Relaxed crystal structures

Cu3N (Pm-3m), relaxed in r2SCAN:
{"group": "Pm-3m", "cell": {"a": 3.788}, "sites": [["N", "1a", 0, 0, 0], ["Cu", "3d", 0.5, 0, 0]]}

CuBeGePN4 (I-4), relaxed in r2SCAN:
{"group": "I-4", "cell": {"a": 4.311, "c": 8.048}, "sites": [["P", "2a", 0, 0, 0], ["Cu", "2b", 0, 0, 0.5], ["Ge", "2c", 0, 0.5, 0.25], ["Be", "2d", 0, 0.5, 0.75], ["N", "8g", 0.2218, 0.2055, 0.1263]]}

CuAl3PN5 (P-421m), relaxed in r2SCAN:
{"group": "P-42_1m", "cell": {"a": 4.412, "c": 20.637}, "sites": [["Al", "2a", 0, 0, 0], ["Al", "4d", 0, 0, 0.1976], ["Al", "4d", 0, 0, 0.3949], ["Al", "2c", 0, 0.5, 0.5017], ["P", "2c", 0, 0.5, 0.0988], ["P", "2c", 0, 0.5, 0.7035], ["Cu", "2c", 0, 0.5, 0.9012], ["Cu", "2c", 0, 0.5, 0.2965], ["N", "4e", 0.21, 0.71, 0.0502], ["N", "4e", 0.29, 0.79, 0.8526], ["N", "4e", 0.2903, 0.7903, 0.2478], ["N", "4e", 0.2133, 0.7133, 0.6556], ["N", "4e", 0.2431, 0.7431, 0.4476]]}
